Relaxed structures from a DFT study of interstitial O in a stack of monoclinic HfO2(001) between TaC(001) electrodes

They can include metastable forms and reference structures, such as a clean host or a free molecule. Learned potentials proposed many of the starting structures, and made any amorphous part.

A periodic cell (C65Hf60O121Ta65), relaxed in r2SCAN:
311
Lattice="11.465 0 0 0.1213 11.555 0 0.0955 0.932 28.1631" pbc="T T T"
C 9.16 0.055 0.043
Ta 11.386 0.49 0.024
C 10.889 2.71 0.003
C 3.836 3.546 -0.002
C 1.222 5.367 0.011
Ta 3.378 5.724 0.043
Ta 7.927 6.651 0.048
C 10.083 7.156 0.04
Ta 0.903 7.577 0.027
Ta 5.176 8.557 0.036
Ta 4.238 1.337 0.057
Ta 8.783 2.292 0.088
Ta 1.607 3.151 0.086
Ta 6.095 3.942 0.071
C 4.874 10.704 0.08
Ta 7.089 11.197 0.086
Ta 10.507 4.938 0.191
Ta 5.601 6.214 2.111
C 11.365 0.478 2.222
Ta 2.099 0.901 2.208
C 4.302 1.358 2.22
Ta 6.526 1.842 2.176
C 8.723 2.257 2.244
Ta 10.91 2.621 2.218
C 1.665 3.138 2.226
Ta 3.894 3.562 2.227
C 6.063 4.031 2.239
C 10.516 4.872 2.207
C 3.437 5.801 2.208
C 7.819 6.7 2.176
Ta 10.159 7.297 2.157
C 0.85 7.61 2.227
Ta 3.042 8.057 2.201
C 5.268 8.488 2.195
Ta 7.51 8.899 2.191
C 9.698 9.404 2.205
Ta 0.435 9.838 2.205
C 2.648 10.259 2.206
C 7.065 11.144 2.229
Ta 9.289 11.57 2.238
Ta 8.212 4.479 2.265
Ta 1.27 5.392 2.285
Ta 4.843 10.724 2.252
O 9.636 6.454 3.968
C 2.111 0.921 4.445
Ta 4.32 1.355 4.444
C 6.504 1.819 4.446
Ta 8.685 2.215 4.45
Ta 1.683 3.134 4.434
C 3.868 3.585 4.446
Ta 6.059 4.003 4.449
C 8.255 4.426 4.443
Ta 3.483 5.82 4.426
C 5.618 6.257 4.432
C 3.094 8.052 4.415
Ta 5.213 8.523 4.445
C 7.487 8.928 4.447
C 0.466 9.849 4.442
C 4.854 10.718 4.443
Ta 11.369 0.542 4.45
C 10.941 2.649 4.5
Ta 10.576 4.673 4.502
C 1.232 5.378 4.472
Ta 7.624 6.734 4.452
Ta 0.971 7.622 4.526
Ta 9.745 9.51 4.5
Ta 2.63 10.253 4.462
Ta 7.064 11.13 4.453
C 9.266 11.642 4.454
C 10.287 7.456 4.656
Ta 8.328 4.544 6.598
C 7.91 6.728 6.639
Ta 3.077 8.004 6.64
Ta 4.91 10.72 6.639
C 11.375 0.499 6.71
Ta 2.139 0.979 6.678
C 4.308 1.378 6.66
Ta 6.477 1.852 6.714
C 8.723 2.282 6.671
C 1.678 3.155 6.711
Ta 3.834 3.598 6.67
C 6.081 4.049 6.653
C 10.511 4.958 6.694
Ta 1.241 5.346 6.674
C 3.46 5.813 6.694
Ta 5.687 6.249 6.74
C 0.876 7.607 6.707
C 5.279 8.494 6.673
Ta 7.524 8.929 6.715
C 9.688 9.437 6.692
Ta 0.403 9.841 6.665
C 2.654 10.264 6.674
C 7.077 11.172 6.654
Ta 9.264 11.591 6.681
Ta 10.962 2.697 6.813
Ta 10.12 7.282 6.81
Ta 2.642 10.173 8.731
Ta 4.258 1.289 8.836
Ta 8.73 2.304 8.816
Ta 6.058 3.993 8.811
C 8.29 4.495 8.821
Ta 7.87 6.583 8.817
Ta 0.875 7.603 8.846
Ta 5.232 8.566 8.809
Ta 9.775 9.518 8.845
Ta 7.081 11.263 8.803
Ta 11.441 0.507 8.865
C 2.159 0.94 8.928
C 6.491 1.845 8.934
Ta 1.692 3.217 8.915
C 3.864 3.6 8.858
Ta 10.507 4.933 8.854
Ta 3.444 5.857 8.885
C 3.061 8.02 8.861
C 0.476 9.841 8.892
C 4.843 10.695 8.913
C 9.308 11.651 8.909
C 1.261 5.382 8.976
C 5.667 6.239 8.985
C 7.512 9.023 8.972
C 10.017 7.138 9.07
C 10.909 2.715 9.178
O 4.406 1.461 10.944
O 7.815 6.516 10.932
O 0.302 7.713 10.926
O 8.406 2.448 10.97
O 5.698 8.407 10.953
O 9.678 9.678 11.023
O 0.925 11.704 10.996
Hf 6.415 1.881 11.133
O 1.74 2.968 11.125
O 6.051 4.005 11.125
O 3.717 5.688 11.055
Hf 5.8 6.03 11.15
O 7.086 11.382 11.056
Hf 7.552 9.453 11.172
O 10.315 5.044 11.31
O 2.957 8.772 11.293
Hf 10.192 3.009 11.418
Hf 9.801 6.992 11.367
Hf 2.549 1.066 11.64
Hf 10.967 10.854 12.025
Hf 2.699 4.389 12.229
Hf 1.573 7.944 12.335
O 10.273 1.181 12.415
Hf 4.519 9.122 12.422
O 8.444 8.254 12.585
O 3.623 10.943 12.631
O 1.703 6.018 12.794
O 3.259 2.506 13.191
O 5.433 7.227 13.21
O 0.8 9.648 13.192
O 6.407 9.818 13.306
O 1.494 0.656 13.508
O 6.026 1.562 13.528
O 9.225 3.163 13.476
O 11.035 7.319 13.502
O 4.201 4.838 13.648
O 1.06 3.882 13.784
O 8.116 6.082 13.923
O 3.233 8.484 13.913
O 10.156 10.785 13.946
Hf 7.315 7.882 14.195
Hf 9.536 1.266 14.347
Hf 4.926 3.095 14.415
Hf 2.475 10.571 14.375
Hf 0.428 5.73 14.48
Hf 6.267 11.357 14.694
Hf 1.692 2.253 14.764
Hf 4.143 6.651 14.82
Hf 10.842 9.04 14.825
Hf 8.499 4.441 14.859
O 11.182 1.804 15.222
O 6.55 3.995 15.211
O 4.311 11.075 15.171
O 2.091 6.346 15.316
O 8.896 8.619 15.255
O 8.154 11.769 15.488
O 10.457 4.774 15.69
O 3.569 2.484 15.786
O 5.98 7.028 15.794
O 1.296 9.42 15.769
O 6.607 9.614 16.027
O 8.898 2.573 16.067
O 11.281 7.22 16.13
O 2.087 11.885 16.061
O 4.337 5.004 16.235
O 5.79 1.064 16.416
O 3.678 7.877 16.545
O 1.301 3.321 16.584
O 10.489 10.137 16.607
O 8.212 5.459 16.722
Hf 3.836 0.573 17.014
Hf 10.758 2.914 17.017
Hf 1.695 7.539 17.046
Hf 8.482 9.779 16.966
Hf 6.2 5.209 17.1
Hf 7.537 1.6 17.327
Hf 9.936 6.239 17.446
Hf 5.39 8.527 17.395
Hf 0.782 10.825 17.412
Hf 3.032 3.95 17.47
O 11.213 1.083 17.77
O 8.962 8.003 17.826
O 4.467 10.345 17.805
O 6.672 3.39 17.862
O 2.157 5.774 17.915
O 8.56 11.486 18.24
O 3.884 2.216 18.363
O 10.831 4.548 18.372
O 6.263 6.836 18.44
O 1.71 9.155 18.401
O 9.275 2.487 18.645
O 2.478 11.696 18.622
O 7.051 9.402 18.655
O 4.757 4.751 18.826
O 0.148 7.107 18.751
O 6.473 1.244 19.161
O 4.295 8.196 19.217
O 1.958 3.622 19.259
O 8.908 5.93 19.342
O 11.243 10.536 19.257
Hf 10.125 0.762 19.579
Hf 3.365 10.008 19.623
Hf 5.635 3.054 19.691
Hf 1.072 5.437 19.688
Hf 7.933 7.724 19.681
Hf 2.386 1.768 19.986
Hf 9.356 4.095 20.031
Hf 7.097 11.028 20.016
Hf 4.812 6.449 20.122
Hf 0.18 8.735 20.11
O 0.377 1.487 20.38
O 9.644 8.52 20.395
O 5.101 10.703 20.433
O 7.374 3.668 20.548
O 2.821 6.052 20.539
O 4.264 2.077 20.935
O 8.967 11.281 20.883
O 11.23 4.377 20.987
O 6.698 6.668 21.085
O 2.087 9.017 21.054
O 9.584 2.197 21.24
O 2.795 11.479 21.195
O 7.346 9.179 21.28
O 0.567 6.826 21.383
O 5.167 4.477 21.536
O 2.01 2.791 21.835
O 4.407 7.602 21.829
O 6.728 12.185 21.864
O 9.029 4.94 21.974
O 11.254 9.729 21.981
Hf 4.713 11.801 22.196
Hf 11.462 2.478 22.253
Hf 2.46 7.177 22.32
Hf 9.201 9.493 22.271
Hf 7.077 4.749 22.379
Hf 8.302 1.438 22.626
Hf 3.67 3.472 22.618
Hf 10.796 5.715 22.715
Hf 1.55 10.527 22.671
O 9.645 7.471 22.803
Hf 6.142 8.151 22.767
O 3.134 5.423 23.142
O 0.599 12.285 23.089
O 5.293 10.084 23.183
O 4.536 1.862 23.515
O 7.243 3.04 23.493
O 9.157 11.294 23.456
O 0.221 4.037 23.569
O 6.928 6.342 23.714
O 2.421 8.833 23.72
O 3.232 11.414 23.694
O 9.937 2.151 23.849
O 7.84 9.001 23.884
O 1.033 6.656 24.045
O 4.955 7.914 24.416
O 2.772 3.326 24.521
O 9.814 5.387 24.61
Hf 8.796 7.12 24.644
O 0.584 10.34 24.591
Hf 4.051 9.767 24.804
Hf 10.701 11.813 24.805
Hf 2.257 5.235 25.024
Hf 0.674 8.434 25.147
Hf 3.241 1.452 25.171
O 10.29 8.155 25.308
Hf 10.621 3.549 25.419
Hf 6.772 2.71 25.904
Hf 5.667 6.677 25.876
Hf 7.603 10.147 25.865
O 7.23 12.155 25.912
O 11.389 1.659 25.976
O 6.19 4.754 25.986
O 3.593 6.335 25.996
O 9.613 10.636 26.04
O 4.755 2.139 26.117
O 8.756 3.15 26.112
O 0.916 4.363 26.128
O 7.544 7.741 26.099
O 5.577 9.786 26.076
O 3.115 11.175 26.079
C 2.21 1.865 28
C 6.63 2.722 28.111
C 8.413 5.439 28.146
C 5.716 7.13 28.06
C 3.161 8.96 28.053
C 7.591 9.901 28.076
Ta 9.867 10.389 28.146
C 0.548 10.756 28.061
Ta 2.721 11.185 28.147

A periodic cell (C65Hf60O121Ta65), relaxed in r2SCAN:
311
Lattice="11.465 0 0 0.1213 11.555 0 0.0955 0.932 28.1631" pbc="T T T"
C 9.172 0.089 0.039
Ta 11.381 0.523 0.014
C 3.854 3.568 0
C 8.316 4.517 0.008
C 1.237 5.381 -0.002
Ta 3.397 5.735 0.037
Ta 7.948 6.668 0.046
Ta 0.887 7.584 0.021
Ta 5.183 8.581 0.023
Ta 4.256 1.359 0.059
Ta 8.792 2.33 0.087
Ta 1.608 3.175 0.079
Ta 6.109 3.962 0.081
C 4.881 10.722 0.077
Ta 7.112 11.225 0.081
Ta 10.505 4.976 0.196
Ta 5.631 6.233 2.12
Ta 10.14 7.302 2.128
C 11.368 0.504 2.212
Ta 2.107 0.928 2.2
C 4.309 1.373 2.218
Ta 6.526 1.852 2.182
C 8.728 2.285 2.244
Ta 10.925 2.661 2.222
C 1.672 3.153 2.226
Ta 3.872 3.576 2.229
C 6.087 4.048 2.24
C 10.509 4.961 2.246
C 3.461 5.816 2.202
C 7.888 6.738 2.209
C 0.888 7.623 2.17
Ta 3.061 8.07 2.192
C 5.277 8.504 2.187
Ta 7.513 8.929 2.169
C 9.696 9.435 2.156
Ta 0.442 9.87 2.192
C 2.655 10.275 2.191
Ta 4.855 10.73 2.246
C 7.073 11.166 2.223
Ta 9.297 11.582 2.229
Ta 8.276 4.558 2.301
Ta 1.294 5.382 2.267
C 10.3 7.474 4.202
C 2.104 0.929 4.434
Ta 4.317 1.363 4.437
C 6.506 1.825 4.447
Ta 1.669 3.15 4.436
C 3.869 3.592 4.448
Ta 6.074 4.02 4.438
Ta 10.541 4.714 4.432
Ta 3.501 5.825 4.443
C 5.642 6.268 4.433
Ta 7.667 6.733 4.411
Ta 0.971 7.63 4.391
C 3.098 8.058 4.416
C 7.488 8.928 4.437
Ta 9.732 9.517 4.37
C 0.465 9.865 4.418
C 4.848 10.717 4.439
Ta 7.058 11.137 4.441
Ta 11.363 0.56 4.463
Ta 8.696 2.231 4.463
C 10.937 2.678 4.498
C 8.266 4.455 4.462
C 1.229 5.385 4.46
Ta 5.227 8.518 4.465
Ta 2.634 10.261 4.452
C 9.262 11.655 4.451
O 9.691 6.556 5.014
Ta 8.283 4.495 6.647
Ta 3.027 7.994 6.626
C 9.688 9.365 6.635
Ta 0.356 9.77 6.64
Ta 4.904 10.725 6.627
C 7.067 11.148 6.644
C 11.361 0.481 6.694
Ta 2.134 0.958 6.663
C 4.296 1.372 6.651
Ta 6.46 1.851 6.71
C 8.707 2.261 6.677
C 1.659 3.154 6.706
Ta 3.838 3.582 6.66
C 6.064 4.041 6.658
Ta 1.202 5.372 6.662
C 3.431 5.803 6.685
C 7.835 6.692 6.714
C 0.805 7.583 6.654
C 5.266 8.483 6.676
Ta 7.561 8.894 6.719
C 2.634 10.251 6.655
Ta 9.239 11.566 6.661
Ta 10.936 2.702 6.823
C 10.5 4.894 6.762
Ta 5.654 6.227 6.757
Ta 10.07 7.169 6.986
Ta 2.618 10.168 8.707
Ta 11.436 0.485 8.836
Ta 4.23 1.274 8.827
Ta 8.724 2.252 8.823
Ta 6.026 3.963 8.825
Ta 5.19 8.555 8.802
Ta 7.053 11.242 8.793
C 2.138 0.919 8.911
C 6.471 1.82 8.933
Ta 1.677 3.189 8.905
C 3.841 3.579 8.86
C 8.265 4.463 8.859
Ta 10.499 4.882 8.93
Ta 3.427 5.841 8.88
Ta 7.81 6.528 8.881
Ta 0.874 7.595 8.855
C 3.034 8.011 8.856
Ta 9.748 9.532 8.85
C 0.453 9.821 8.868
C 4.822 10.681 8.9
C 9.284 11.627 8.896
C 1.239 5.364 8.973
C 5.637 6.222 8.999
C 7.493 9.01 8.966
C 9.98 7.118 9.105
C 10.903 2.681 9.179
O 4.387 1.431 10.937
O 0.289 7.718 10.929
O 5.69 8.395 10.949
O 8.386 2.403 10.981
O 7.78 6.464 10.979
O 9.669 9.718 11.022
O 7.053 11.358 11.047
O 0.939 11.657 10.995
Hf 6.394 1.854 11.137
O 1.728 2.94 11.13
O 6.013 3.974 11.141
O 3.681 5.662 11.055
Hf 5.758 5.999 11.175
Hf 7.546 9.44 11.16
O 10.31 5.015 11.298
O 2.964 8.724 11.302
Hf 10.171 2.977 11.425
Hf 9.788 6.969 11.369
Hf 2.54 1.042 11.647
Hf 10.979 10.836 12.041
Hf 2.679 4.359 12.238
Hf 1.568 7.918 12.339
O 10.288 1.163 12.424
Hf 4.52 9.103 12.424
O 8.452 8.244 12.569
O 3.617 10.918 12.632
O 1.678 5.991 12.79
O 3.256 2.483 13.197
O 5.436 7.197 13.203
O 0.805 9.62 13.206
O 6.407 9.796 13.316
O 1.49 0.633 13.515
O 6.021 1.544 13.525
O 9.224 3.146 13.476
O 11.029 7.301 13.511
O 4.193 4.824 13.647
O 1.063 3.863 13.797
O 8.144 6.072 13.924
O 3.241 8.466 13.922
O 10.169 10.773 13.964
Hf 7.327 7.863 14.184
Hf 9.541 1.249 14.355
Hf 4.927 3.08 14.41
Hf 2.478 10.551 14.382
Hf 0.428 5.715 14.489
Hf 6.269 11.339 14.699
Hf 1.694 2.232 14.772
Hf 4.146 6.639 14.823
Hf 10.845 9.022 14.835
Hf 8.502 4.426 14.863
O 11.183 1.792 15.229
O 6.55 3.989 15.205
O 4.312 11.066 15.173
O 2.093 6.339 15.315
O 8.892 8.614 15.252
O 8.158 11.756 15.491
O 10.459 4.757 15.697
O 3.573 2.476 15.787
O 5.987 7.023 15.79
O 1.3 9.406 15.779
O 6.606 9.614 16.039
O 8.899 2.561 16.069
O 11.281 7.206 16.136
O 2.09 11.873 16.065
O 4.34 4.999 16.238
O 5.793 1.056 16.417
O 1.304 3.306 16.592
O 3.684 7.865 16.551
O 10.494 10.117 16.622
O 8.215 5.447 16.725
Hf 3.84 0.567 17.016
Hf 10.76 2.906 17.022
Hf 1.698 7.533 17.049
Hf 8.483 9.772 16.971
Hf 6.202 5.205 17.102
Hf 7.538 1.592 17.33
Hf 5.393 8.521 17.398
Hf 0.785 10.818 17.42
Hf 3.036 3.944 17.472
Hf 9.937 6.23 17.452
O 11.209 1.072 17.771
O 8.959 7.991 17.824
O 4.468 10.339 17.807
O 6.672 3.385 17.86
O 2.158 5.767 17.914
O 8.564 11.48 18.245
O 3.887 2.211 18.364
O 10.835 4.542 18.377
O 6.269 6.831 18.442
O 1.716 9.147 18.408
O 9.277 2.484 18.649
O 2.481 11.693 18.625
O 7.056 9.398 18.658
O 4.761 4.748 18.828
O 0.151 7.104 18.754
O 6.479 1.242 19.164
O 4.303 8.196 19.222
O 1.967 3.624 19.264
O 11.261 10.539 19.274
O 8.917 5.928 19.354
Hf 10.13 0.759 19.584
Hf 3.372 10.007 19.626
Hf 5.64 3.053 19.692
Hf 1.076 5.436 19.69
Hf 7.941 7.723 19.686
Hf 2.389 1.768 19.987
Hf 9.359 4.088 20.036
Hf 7.105 11.025 20.019
Hf 4.819 6.446 20.126
Hf 0.187 8.73 20.117
O 0.379 1.503 20.373
O 9.65 8.537 20.385
O 5.107 10.709 20.433
O 2.825 6.056 20.54
O 7.375 3.671 20.551
O 4.268 2.083 20.936
O 8.976 11.275 20.887
O 11.234 4.381 20.989
O 6.705 6.667 21.089
O 2.096 9.021 21.06
O 9.586 2.193 21.243
O 2.8 11.485 21.194
O 7.35 9.18 21.277
O 0.571 6.829 21.386
O 5.17 4.483 21.539
O 2.013 2.793 21.839
O 4.413 7.603 21.831
O 6.736 12.191 21.866
O 9.037 4.91 21.991
O 11.263 9.709 22.005
Hf 4.72 11.812 22.193
Hf 11.463 2.49 22.253
Hf 2.466 7.185 22.319
Hf 9.208 9.493 22.276
Hf 7.081 4.755 22.384
Hf 8.307 1.443 22.636
Hf 3.672 3.48 22.618
Hf 10.795 5.723 22.715
Hf 1.56 10.539 22.671
O 9.6 7.444 22.76
Hf 6.151 8.157 22.766
O 3.14 5.432 23.142
O 0.591 12.286 23.066
O 5.297 10.093 23.175
O 4.544 1.874 23.515
O 7.242 3.046 23.508
O 9.165 11.299 23.457
O 0.223 4.046 23.572
O 6.941 6.351 23.718
O 2.431 8.84 23.727
O 3.239 11.429 23.692
O 9.941 2.162 23.854
O 7.833 9.014 23.877
O 1.041 6.672 24.046
O 4.967 7.928 24.417
O 2.782 3.34 24.522
O 9.844 5.423 24.631
Hf 8.805 7.14 24.64
O 0.634 10.376 24.608
Hf 4.065 9.781 24.799
Hf 10.717 11.825 24.802
Hf 2.27 5.252 25.025
Hf 0.694 8.46 25.132
Hf 3.255 1.468 25.174
O 10.293 8.267 25.16
Hf 10.634 3.564 25.429
Hf 6.782 2.732 25.896
Hf 5.685 6.695 25.878
Hf 7.621 10.17 25.86
O 7.241 12.178 25.908
O 11.401 1.674 25.97
O 6.203 4.774 25.991
O 3.61 6.351 25.994
O 9.622 10.674 26.04
O 4.769 2.161 26.116
O 8.762 3.184 26.114
O 0.936 4.37 26.128
O 7.562 7.756 26.096
O 5.59 9.806 26.071
O 3.131 11.191 26.076
C 2.22 1.887 27.999
C 10.2 8.085 28.05
C 3.181 8.978 28.049
C 6.644 2.746 28.114
C 5.73 7.147 28.058
C 7.596 9.926 28.063
Ta 9.892 10.385 28.147
C 0.56 10.791 28.059
Ta 2.721 11.209 28.136
C 10.987 3.664 28.152

A periodic cell (C65Hf60O121Ta65), relaxed in r2SCAN:
311
Lattice="11.465 0 0 0.1213 11.555 0 0.0955 0.932 28.1631" pbc="T T T"
C 9.169 0.056 0.048
Ta 11.374 0.475 0.026
C 10.893 2.709 0.004
Ta 3.403 5.725 0.04
Ta 7.923 6.642 0.048
C 10.079 7.157 0.042
Ta 5.185 8.571 0.025
Ta 4.251 1.343 0.057
Ta 8.786 2.329 0.088
Ta 1.607 3.149 0.074
Ta 6.101 3.956 0.083
Ta 0.886 7.573 0.063
C 4.875 10.711 0.078
Ta 7.116 11.212 0.081
Ta 10.501 4.957 0.196
Ta 5.644 6.238 2.126
C 11.364 0.466 2.215
Ta 2.107 0.916 2.198
C 4.309 1.364 2.218
Ta 6.523 1.831 2.188
C 8.727 2.267 2.243
Ta 10.923 2.632 2.219
C 1.671 3.129 2.224
Ta 3.878 3.57 2.22
C 6.093 4.038 2.239
C 10.509 4.876 2.217
C 3.471 5.808 2.204
C 7.855 6.731 2.21
Ta 10.015 7.269 2.194
C 0.893 7.61 2.2
Ta 3.091 8.06 2.185
C 5.274 8.498 2.198
Ta 7.481 8.947 2.15
C 9.675 9.402 2.204
Ta 0.425 9.806 2.236
C 2.646 10.259 2.198
Ta 4.853 10.721 2.249
C 7.061 11.162 2.235
Ta 9.282 11.572 2.237
Ta 8.285 4.528 2.288
Ta 1.328 5.352 2.271
O 10.801 6.643 4.016
C 2.109 0.918 4.439
Ta 4.331 1.385 4.442
C 6.499 1.833 4.448
Ta 8.683 2.224 4.446
Ta 1.698 3.098 4.431
C 3.884 3.586 4.444
Ta 6.107 4.064 4.439
Ta 3.518 5.781 4.427
C 5.625 6.256 4.435
C 3.098 8.046 4.418
C 0.443 9.822 4.438
C 4.849 10.716 4.447
Ta 11.374 0.5 4.453
C 10.948 2.635 4.497
C 8.303 4.506 4.457
Ta 10.511 4.65 4.49
C 1.316 5.296 4.465
Ta 7.733 6.761 4.476
Ta 1.065 7.698 4.481
Ta 5.233 8.475 4.455
C 7.447 8.963 4.452
Ta 9.652 9.496 4.495
Ta 2.657 10.297 4.46
Ta 7.049 11.138 4.455
C 9.255 11.648 4.451
C 9.786 7.364 4.595
Ta 8.312 4.508 6.627
Ta 1.226 5.372 6.626
Ta 3.069 8.01 6.641
Ta 0.376 9.793 6.634
Ta 4.89 10.727 6.641
C 11.364 0.49 6.706
Ta 2.138 0.955 6.677
C 4.301 1.381 6.659
Ta 6.466 1.85 6.71
C 8.71 2.276 6.674
C 1.67 3.153 6.702
Ta 3.837 3.591 6.67
C 6.075 4.053 6.657
C 10.491 4.961 6.681
C 3.451 5.809 6.688
Ta 5.678 6.251 6.744
C 7.833 6.713 6.685
C 0.803 7.591 6.656
C 5.263 8.496 6.678
C 9.667 9.436 6.687
C 2.639 10.261 6.669
C 7.056 11.18 6.654
Ta 9.237 11.607 6.676
Ta 10.949 2.712 6.809
Ta 9.968 7.244 6.812
Ta 7.494 8.961 6.753
Ta 2.617 10.173 8.726
Ta 11.431 0.492 8.842
Ta 4.232 1.295 8.835
Ta 8.726 2.3 8.823
Ta 6.037 3.995 8.817
C 8.272 4.492 8.839
Ta 7.846 6.575 8.849
Ta 0.842 7.605 8.811
Ta 5.197 8.563 8.819
Ta 9.739 9.522 8.839
Ta 7.057 11.267 8.81
C 2.136 0.944 8.921
C 6.475 1.849 8.936
Ta 1.666 3.205 8.905
C 3.843 3.601 8.861
Ta 10.502 4.937 8.852
C 1.239 5.378 8.949
Ta 3.408 5.851 8.88
C 3.029 8.019 8.859
C 0.448 9.833 8.865
C 4.82 10.694 8.918
C 9.288 11.65 8.905
C 5.644 6.242 8.992
C 7.489 9.027 8.987
C 10.004 7.139 9.052
C 10.898 2.71 9.175
O 4.393 1.46 10.944
O 7.796 6.494 10.947
O 0.287 7.719 10.912
O 8.399 2.441 10.972
O 3.694 5.686 11.049
O 5.688 8.405 10.958
O 9.669 9.692 11.021
O 0.943 11.663 10.995
Hf 6.401 1.886 11.136
O 1.72 2.961 11.129
O 6.029 4.002 11.137
O 7.069 11.391 11.058
Hf 5.775 6.028 11.163
Hf 7.542 9.463 11.177
O 10.309 5.045 11.292
O 2.957 8.769 11.294
Hf 10.189 3.009 11.411
Hf 9.792 6.995 11.361
Hf 2.542 1.06 11.644
Hf 10.969 10.852 12.027
Hf 2.686 4.381 12.23
Hf 1.563 7.939 12.318
O 10.287 1.183 12.41
Hf 4.514 9.121 12.428
O 8.443 8.249 12.575
O 3.622 10.941 12.635
O 1.69 6.014 12.787
O 3.254 2.505 13.193
O 5.433 7.221 13.21
O 0.799 9.638 13.194
O 6.408 9.816 13.306
O 1.491 0.651 13.511
O 6.018 1.564 13.531
O 9.227 3.162 13.473
O 11.028 7.315 13.498
O 4.195 4.841 13.641
O 1.062 3.881 13.789
O 8.129 6.082 13.924
O 3.232 8.479 13.915
O 10.16 10.786 13.947
Hf 7.319 7.877 14.191
Hf 9.54 1.266 14.344
Hf 4.923 3.101 14.414
Hf 2.475 10.566 14.377
Hf 0.427 5.73 14.479
Hf 6.267 11.357 14.693
Hf 1.693 2.249 14.766
Hf 4.142 6.651 14.82
Hf 10.845 9.037 14.825
Hf 8.503 4.438 14.859
O 11.183 1.802 15.223
O 6.553 3.996 15.207
O 8.897 8.62 15.249
O 4.311 11.069 15.172
O 2.092 6.343 15.315
O 8.157 11.77 15.483
O 10.461 4.771 15.693
O 3.572 2.48 15.786
O 5.983 7.026 15.792
O 1.299 9.416 15.772
O 6.61 9.613 16.028
O 8.901 2.572 16.066
O 11.283 7.218 16.129
O 2.089 11.881 16.062
O 4.341 4.996 16.23
O 5.794 1.057 16.42
O 3.682 7.872 16.547
O 1.305 3.316 16.587
O 10.493 10.135 16.606
O 8.215 5.457 16.722
Hf 3.839 0.569 17.014
Hf 10.762 2.911 17.018
Hf 1.698 7.535 17.046
Hf 8.486 9.777 16.964
Hf 6.203 5.207 17.098
Hf 7.541 1.598 17.325
Hf 9.94 6.235 17.446
Hf 5.395 8.524 17.395
Hf 0.785 10.822 17.413
Hf 3.037 3.946 17.471
O 11.217 1.08 17.771
O 8.968 8.001 17.823
O 4.47 10.341 17.805
O 6.676 3.388 17.859
O 2.163 5.77 17.915
O 8.565 11.484 18.238
O 3.889 2.213 18.363
O 10.838 4.546 18.374
O 6.27 6.834 18.439
O 1.716 9.151 18.403
O 9.282 2.486 18.647
O 2.482 11.693 18.623
O 7.057 9.4 18.654
O 4.763 4.75 18.825
O 0.155 7.104 18.751
O 6.481 1.244 19.162
O 4.303 8.194 19.219
O 1.964 3.619 19.26
O 8.914 5.928 19.341
O 11.248 10.533 19.257
Hf 10.133 0.76 19.58
Hf 3.372 10.005 19.623
Hf 5.644 3.054 19.691
Hf 1.08 5.435 19.689
Hf 7.942 7.723 19.679
Hf 2.394 1.766 19.986
Hf 9.365 4.094 20.032
Hf 7.105 11.028 20.014
Hf 4.821 6.447 20.122
Hf 0.19 8.732 20.111
O 0.384 1.484 20.383
O 9.653 8.514 20.396
O 5.109 10.703 20.431
O 7.382 3.668 20.549
O 2.831 6.049 20.541
O 4.273 2.077 20.934
O 8.976 11.278 20.881
O 11.239 4.375 20.989
O 6.708 6.668 21.085
O 2.096 9.014 21.056
O 9.592 2.196 21.243
O 2.803 11.478 21.194
O 7.355 9.178 21.278
O 0.578 6.823 21.386
O 5.176 4.477 21.536
O 2.018 2.789 21.837
O 4.418 7.599 21.831
O 6.737 12.186 21.863
O 9.039 4.945 21.974
O 11.263 9.732 21.978
Hf 4.723 11.803 22.193
Hf 11.471 2.476 22.256
Hf 2.472 7.173 22.321
Hf 9.211 9.494 22.269
Hf 7.087 4.753 22.38
Hf 8.308 1.441 22.628
Hf 3.68 3.47 22.618
Hf 10.806 5.712 22.718
Hf 1.559 10.526 22.67
O 9.668 7.476 22.811
Hf 6.156 8.151 22.767
O 3.148 5.421 23.147
O 0.61 12.284 23.094
O 5.306 10.086 23.178
O 4.547 1.861 23.515
O 7.252 3.043 23.494
O 9.163 11.295 23.455
O 0.231 4.035 23.572
O 6.943 6.345 23.715
O 2.432 8.832 23.721
O 3.242 11.415 23.692
O 9.945 2.15 23.852
O 7.858 8.998 23.883
O 1.05 6.654 24.052
O 4.969 7.919 24.415
O 2.783 3.323 24.521
O 9.822 5.384 24.611
Hf 8.816 7.125 24.649
O 0.587 10.33 24.588
Hf 4.065 9.77 24.797
Hf 10.706 11.809 24.805
Hf 2.273 5.231 25.029
Hf 3.25 1.45 25.173
Hf 0.705 8.431 25.155
O 10.327 8.132 25.326
Hf 10.629 3.546 25.425
Hf 6.778 2.717 25.905
Hf 5.683 6.68 25.874
Hf 7.615 10.155 25.873
O 7.246 12.166 25.917
O 11.387 1.651 25.981
O 6.2 4.758 25.983
O 3.604 6.348 25.993
O 9.627 10.628 26.043
O 4.766 2.138 26.116
O 8.762 3.156 26.116
O 0.932 4.349 26.129
O 7.56 7.746 26.098
O 5.583 9.798 26.071
O 3.111 11.17 26.076
C 2.216 1.868 27.999
C 6.639 2.736 28.116
C 5.727 7.138 28.054
C 3.167 8.963 28.062
C 7.592 9.91 28.065
C 0.55 10.762 28.088
Ta 2.717 11.191 28.145
C 3.948 4.484 28.153
C 8.413 5.433 28.154
C 1.315 6.307 28.16
Ta 9.877 10.353 28.156
